Relaxed structures from a DFT study of these cases:
- pseudomorphic Pd on Ir(111)
- Pd (Fm-3m)

They can include metastable forms and reference structures, such as a clean host or a free molecule. Learned potentials proposed many of the starting structures, and made any amorphous part.

Whole layers (Ir8Pd), relaxed in r2SCAN+rVV10 with the first 2 atoms held:
9
Lattice="2.7111 0 0 1.3555 2.3478 0 0 0 37.5" pbc="T T F"
Ir 1.355 0.783 2
Ir 2.711 1.565 4.214
Ir 0 0 6.407
Ir 1.356 0.783 8.63
Ir 2.712 1.565 10.843
Ir 0.001 0 13.062
Ir 1.356 0.783 15.28
Ir 2.712 1.566 17.438
Pd 0.001 0 19.701

Whole layers (Ir8Pd), relaxed in r2SCAN+rVV10 with the first 2 atoms held:
9
Lattice="2.7111 0 0 1.3555 2.3478 0 0 0 37.5" pbc="T T F"
Ir 1.355 0.783 2
Ir 2.711 1.565 4.214
Ir 4.066 2.347 6.407
Ir 1.354 0.782 8.631
Ir 2.709 1.564 10.844
Ir 4.064 2.346 13.064
Ir 1.353 0.781 15.281
Ir 2.709 1.564 17.442
Pd 1.353 0.781 19.721

Whole layers (Ir8Pd), relaxed in PBEsol with the first 2 atoms held:
9
Lattice="2.7085 0 0 1.3542 2.3456 0 0 0 37.4648" pbc="T T F"
Ir 1.354 0.782 1.998
Ir 2.708 1.564 4.21
Ir 0 0 6.401
Ir 1.354 0.782 8.621
Ir 2.708 1.564 10.833
Ir 0 0 13.05
Ir 1.354 0.782 15.265
Ir 2.708 1.564 17.423
Pd 0 0 19.67

Whole layers (Ir8Pd), relaxed in rev-vdW-DF2 with the first 2 atoms held:
9
Lattice="2.7288 0 0 1.3644 2.3632 0 0 0 37.7456" pbc="T T F"
Ir 1.364 0.788 2.013
Ir 2.729 1.575 4.241
Ir 1.364 2.363 6.448
Ir 1.364 0.787 8.684
Ir 2.728 1.575 10.912
Ir 4.092 2.363 13.145
Ir 1.363 0.787 15.376
Ir 2.728 1.575 17.551
Pd 4.092 2.362 19.825

Whole layers (Ir8Pd), relaxed in RPBE with the first 2 atoms held:
9
Lattice="2.7481 0 0 1.374 2.3799 0 0 0 38.0126" pbc="T T F"
Ir 1.374 0.793 2.027
Ir 2.748 1.587 4.271
Ir 0 0 6.492
Ir 1.375 0.794 8.745
Ir 2.749 1.587 10.989
Ir 0.001 0.001 13.238
Ir 1.375 0.794 15.486
Ir 2.749 1.587 17.672
Pd 0.001 0 19.979

Whole layers (Ir8Pd2), relaxed in r2SCAN+rVV10 with the first 2 atoms held:
10
Lattice="2.7111 0 0 1.3555 2.3478 0 0 0 37.5" pbc="T T F"
Ir 1.355 0.783 2
Ir 2.711 1.565 4.214
Ir 0 0 6.407
Ir 1.356 0.783 8.63
Ir 2.712 1.565 10.843
Ir 0.001 0 13.062
Ir 1.356 0.782 15.277
Ir 2.712 1.565 17.45
Pd 1.356 2.348 19.689
Pd 1.356 0.782 21.977

Whole layers (Ir8Pd2), relaxed in r2SCAN+rVV10 with the first 2 atoms held:
10
Lattice="2.7111 0 0 1.3555 2.3478 0 0 0 37.5" pbc="T T F"
Ir 1.355 0.783 2
Ir 2.711 1.565 4.214
Ir 2.71 0 6.407
Ir 1.354 0.783 8.631
Ir 2.709 1.565 10.845
Ir 2.709 0 13.063
Ir 1.353 0.783 15.279
Ir 2.708 1.565 17.451
Pd 2.707 0 19.695
Pd 2.705 1.565 22.006

Whole layers (Ir8Pd2), relaxed in PBEsol with the first 2 atoms held:
10
Lattice="2.7085 0 0 1.3542 2.3456 0 0 0 37.4648" pbc="T T F"
Ir 1.354 0.782 1.998
Ir 2.708 1.564 4.21
Ir 0 0 6.4
Ir 1.355 0.782 8.619
Ir 2.709 1.564 10.831
Ir 2.709 0.001 13.047
Ir 1.354 0.783 15.26
Ir 2.708 1.565 17.431
Pd 2.707 0.001 19.659
Pd 1.353 0.783 21.928

Whole layers (Ir8Pd2), relaxed in rev-vdW-DF2 with the first 2 atoms held:
10
Lattice="2.7288 0 0 1.3644 2.3632 0 0 0 37.7456" pbc="T T F"
Ir 1.364 0.788 2.013
Ir 2.729 1.575 4.241
Ir 0 0 6.448
Ir 1.364 0.788 8.684
Ir 2.728 1.575 10.912
Ir 4.093 2.363 13.145
Ir 1.364 0.788 15.374
Ir 2.728 1.576 17.563
Pd 2.728 0 19.814
Pd 1.364 0.788 22.115

Whole layers (Ir8Pd2), relaxed in RPBE with the first 2 atoms held:
10
Lattice="2.7481 0 0 1.374 2.3799 0 0 0 38.0126" pbc="T T F"
Ir 1.374 0.793 2.027
Ir 2.748 1.587 4.271
Ir 2.748 0 6.492
Ir 1.373 0.793 8.745
Ir 2.747 1.587 10.989
Ir 2.747 0 13.238
Ir 1.373 0.793 15.483
Ir 2.747 1.587 17.683
Pd 2.746 0 19.967
Pd 1.372 0.793 22.32

Whole layers (Ir8Pd3, net moment 0.5 μB), relaxed in r2SCAN+rVV10 with the first 2 atoms held:
11
Lattice="2.7111 0 0 1.3555 2.3478 0 0 0 37.5" pbc="T T F"
Ir 1.355 0.783 2
Ir 2.711 1.565 4.214
Ir 2.71 0.001 6.407
Ir 1.353 0.785 8.63
Ir 2.707 1.569 10.842
Ir 2.705 0.005 13.061
Ir 1.348 0.789 15.276
Ir 2.703 1.572 17.449
Pd 2.698 0.01 19.698
Pd 1.335 0.793 21.977
Pd 2.685 1.576 24.273

Whole layers (Ir8Pd3, net moment 0.5 μB), relaxed in r2SCAN+rVV10 with the first 2 atoms held:
11
Lattice="2.7111 0 0 1.3555 2.3478 0 0 0 37.5" pbc="T T F"
Ir 1.355 0.783 2
Ir 2.711 1.565 4.214
Ir 1.355 2.346 6.407
Ir 1.355 0.779 8.63
Ir 2.71 1.56 10.843
Ir 1.355 2.34 13.062
Ir 1.354 0.774 15.276
Ir 2.709 1.555 17.449
Pd 1.353 2.334 19.696
Pd 1.351 0.765 21.978
Pd 1.351 2.328 24.284

Whole layers (Ir8Pd3), relaxed in PBEsol with the first 2 atoms held:
11
Lattice="2.7085 0 0 1.3542 2.3456 0 0 0 37.4648" pbc="T T F"
Ir 1.354 0.782 1.998
Ir 2.708 1.564 4.21
Ir 1.356 2.344 6.401
Ir 1.357 0.779 8.62
Ir 2.713 1.56 10.832
Ir 1.361 2.34 13.048
Ir 1.362 0.775 15.261
Ir 2.718 1.556 17.433
Pd 1.367 2.336 19.671
Pd 1.372 0.768 21.936
Pd 2.73 1.546 24.209

Whole layers (Ir8Pd3), relaxed in rev-vdW-DF2 with the first 2 atoms held:
11
Lattice="2.7288 0 0 1.3644 2.3632 0 0 0 37.7456" pbc="T T F"
Ir 1.364 0.788 2.013
Ir 2.729 1.575 4.241
Ir 2.728 0.001 6.449
Ir 1.363 0.789 8.685
Ir 2.727 1.577 10.913
Ir 2.726 0.002 13.146
Ir 1.361 0.79 15.375
Ir 2.726 1.578 17.563
Pd 2.725 0.003 19.826
Pd 1.36 0.791 22.119
Pd 2.722 1.579 24.425

Whole layers (Ir8Pd3), relaxed in RPBE with the first 2 atoms held:
11
Lattice="2.7481 0 0 1.374 2.3799 0 0 0 38.0126" pbc="T T F"
Ir 1.374 0.793 2.027
Ir 2.748 1.587 4.271
Ir 1.375 2.379 6.492
Ir 1.377 0.79 8.746
Ir 2.752 1.582 10.989
Ir 1.379 2.374 13.239
Ir 1.38 0.786 15.484
Ir 2.756 1.579 17.684
Pd 1.385 2.368 19.98
Pd 1.39 0.776 22.329
Pd 2.766 1.566 24.688

Whole layers (Ir8Pd, net moment 0.9 μB), relaxed in r2SCAN+rVV10 with the first 2 atoms held:
9
Lattice="2.7111 0 0 1.3555 2.3478 0 0 0 37.5" pbc="T T F"
Ir 1.355 0.783 2
Ir 2.711 1.565 4.214
Ir 0 0 6.408
Ir 1.356 0.783 8.629
Ir 2.711 1.566 10.847
Ir 2.711 0.001 13.062
Ir 1.356 0.784 15.242
Pd 2.711 1.567 17.498
Ir 2.711 0.002 19.729

Whole layers (Ir8Pd, net moment 1.1 μB), relaxed in r2SCAN+rVV10 with the first 2 atoms held:
9
Lattice="2.7111 0 0 1.3555 2.3478 0 0 0 37.5" pbc="T T F"
Ir 1.355 0.783 2
Ir 2.711 1.565 4.214
Ir 0 0 6.408
Ir 1.355 0.782 8.63
Ir 2.711 1.565 10.847
Ir 2.711 0 13.062
Ir 1.355 0.783 15.239
Pd 2.711 1.565 17.508
Ir 1.356 0.783 19.769

Whole layers (Ir8Pd), relaxed in PBEsol with the first 2 atoms held:
9
Lattice="2.7085 0 0 1.3542 2.3456 0 0 0 37.4648" pbc="T T F"
Ir 1.354 0.782 1.998
Ir 2.708 1.564 4.21
Ir 0 0 6.402
Ir 1.354 0.781 8.62
Ir 2.708 1.563 10.836
Ir 1.354 2.345 13.049
Ir 1.354 0.781 15.229
Pd 2.708 1.562 17.47
Ir 1.354 2.344 19.682

Whole layers (Ir8Pd), relaxed in rev-vdW-DF2 with the first 2 atoms held:
9
Lattice="2.7288 0 0 1.3644 2.3632 0 0 0 37.7456" pbc="T T F"
Ir 1.364 0.788 2.013
Ir 2.729 1.575 4.241
Ir 0 0.001 6.45
Ir 1.365 0.789 8.684
Ir 2.729 1.577 10.918
Ir 2.729 0.002 13.146
Ir 1.365 0.79 15.342
Pd 2.729 1.578 17.605
Ir 2.729 0.003 19.841

Whole layers (Ir8Pd), relaxed in RPBE with the first 2 atoms held:
9
Lattice="2.7481 0 0 1.374 2.3799 0 0 0 38.0126" pbc="T T F"
Ir 1.374 0.793 2.027
Ir 2.748 1.587 4.271
Ir 2.748 0.001 6.493
Ir 1.374 0.794 8.745
Ir 2.748 1.588 10.993
Ir 2.748 0.002 13.238
Ir 1.375 0.796 15.447
Pd 2.749 1.589 17.742
Ir 2.749 0.003 20.009
